Relaxed crystal structures

RbNaPdSb2 (Cmcm), relaxed in r2SCAN+rVV10:
{"group": "Cmcm", "cell": {"a": 6.128, "b": 17.194, "c": 5.725}, "sites": [["Rb", "4c", 0, 0.2015, 0.25], ["Na", "4c", 0, 0.5648, 0.25], ["Pd", "4a", 0, 0, 0], ["Sb", "8g", 0.2604, 0.903, 0.25]]}

RbNaHg4 (P6/mmm), relaxed in r2SCAN+rVV10:
{"group": "P6/mmm", "cell": {"a": 5.128, "c": 7.621}, "sites": [["Rb", "1a", 0, 0, 0], ["Na", "1b", 0, 0, 0.5], ["Hg", "4h", "1/3", "2/3", 0.3006]]}

Rb6Na4Tl13 (Im-3), relaxed in r2SCAN+rVV10:
{"group": "Im-3", "cell": {"a": 11.607}, "sites": [["Rb", "12e", 0.1686, 0, 0.5], ["Na", "8c", 0.25, 0.25, 0.25], ["Tl", "2a", 0, 0, 0], ["Tl", "24g", 0, 0.1416, 0.2384]]}

Rb3NaPb4 (Cmcm), relaxed in r2SCAN+rVV10:
{"group": "Cmcm", "cell": {"a": 7.075, "b": 16.885, "c": 10.815}, "sites": [["Rb", "4c", 0, 0.2356, 0.25], ["Rb", "8f", 0, 0.3895, 0.5535], ["Na", "4a", 0, 0, 0], ["Pb", "8f", 0, 0.177, 0.6091], ["Pb", "8g", 0.2314, 0.9505, 0.25]]}

Rb3NaPb4 (Cmcm), relaxed in r2SCAN:
{"group": "Cmcm", "cell": {"a": 7.175, "b": 17.062, "c": 10.951}, "sites": [["Rb", "4c", 0, 0.2373, 0.25], ["Rb", "8f", 0, 0.389, 0.552], ["Na", "4a", 0, 0, 0], ["Pb", "8f", 0, 0.1761, 0.6105], ["Pb", "8g", 0.2279, 0.9508, 0.25]]}

RbNa3Hg (P21/m), relaxed in r2SCAN+rVV10:
{"group": "P2_1/m", "cell": {"a": 8.808, "b": 4.977, "c": 9.384, "beta": 106.03}, "sites": [["Rb", "2e", 0.1874, 0.25, 0.1745], ["Na", "2e", 0.1165, 0.25, 0.6386], ["Na", "2e", 0.6323, 0.25, 0.4718], ["Na", "2e", 0.6336, 0.25, 0.098], ["Hg", "2e", 0.487, 0.25, 0.747]]}

RbNa3Tl (Cmmm), relaxed in r2SCAN+rVV10:
{"group": "Cmmm", "cell": {"a": 10.2, "b": 15.745, "c": 5.176}, "sites": [["Rb", "4i", 0, 0.2877, 0], ["Na", "2a", 0, 0, 0], ["Na", "2c", 0.5, 0, 0.5], ["Na", "8q", 0.2013, 0.1111, 0.5], ["Tl", "4g", 0.3147, 0, 0]]}

Rb2Na16Ba (R3m), relaxed in r2SCAN+rVV10:
{"group": "R3m", "cell": {"a": 12.62, "c": 18.547}, "sites": [["Rb", "3a", 0, 0, 0], ["Rb", "3a", 0, 0, 0.3091], ["Na", "3a", 0, 0, 0.541], ["Na", "9b", 0.1597, 0.8403, 0.4853], ["Na", "9b", 0.1683, 0.8317, 0.1377], ["Na", "9b", 0.1721, 0.8279, 0.8306], ["Na", "18c", 0.0318, 0.3651, 0.3166], ["Ba", "3a", 0, 0, 0.7471]]}

Rb3Na (P63/mmc), relaxed in r2SCAN+rVV10:
{"group": "P6_3/mmc", "cell": {"a": 9.532, "c": 7.589}, "sites": [["Rb", "6h", 0.8267, 0.6534, 0.25], ["Na", "2c", "1/3", "2/3", 0.25]]}

Rb8Na (I4/mmm), relaxed in r2SCAN+rVV10:
{"group": "I4/mmm", "cell": {"a": 14.921, "c": 6.846}, "sites": [["Rb", "8h", 0.3434, 0.3434, 0], ["Rb", "8i", 0.3254, 0, 0], ["Na", "2a", 0, 0, 0]]}

Rb3Na2 (Fdd2), relaxed in r2SCAN+rVV10:
{"group": "Fdd2", "cell": {"a": 15.19, "b": 22.136, "c": 7.946}, "sites": [["Rb", "8a", 0, 0, 0], ["Rb", "16b", 0.0283, 0.1067, 0.5012], ["Na", "16b", 0.0127, 0.2058, 0.9744]]}

Rb6Na4Tl12Pb (Im-3), relaxed in r2SCAN+rVV10:
{"group": "Im-3", "cell": {"a": 11.618}, "sites": [["Rb", "12e", 0.1679, 0, 0.5], ["Na", "8c", 0.25, 0.25, 0.25], ["Pb", "2a", 0, 0, 0], ["Tl", "24g", 0, 0.1424, 0.2404]]}
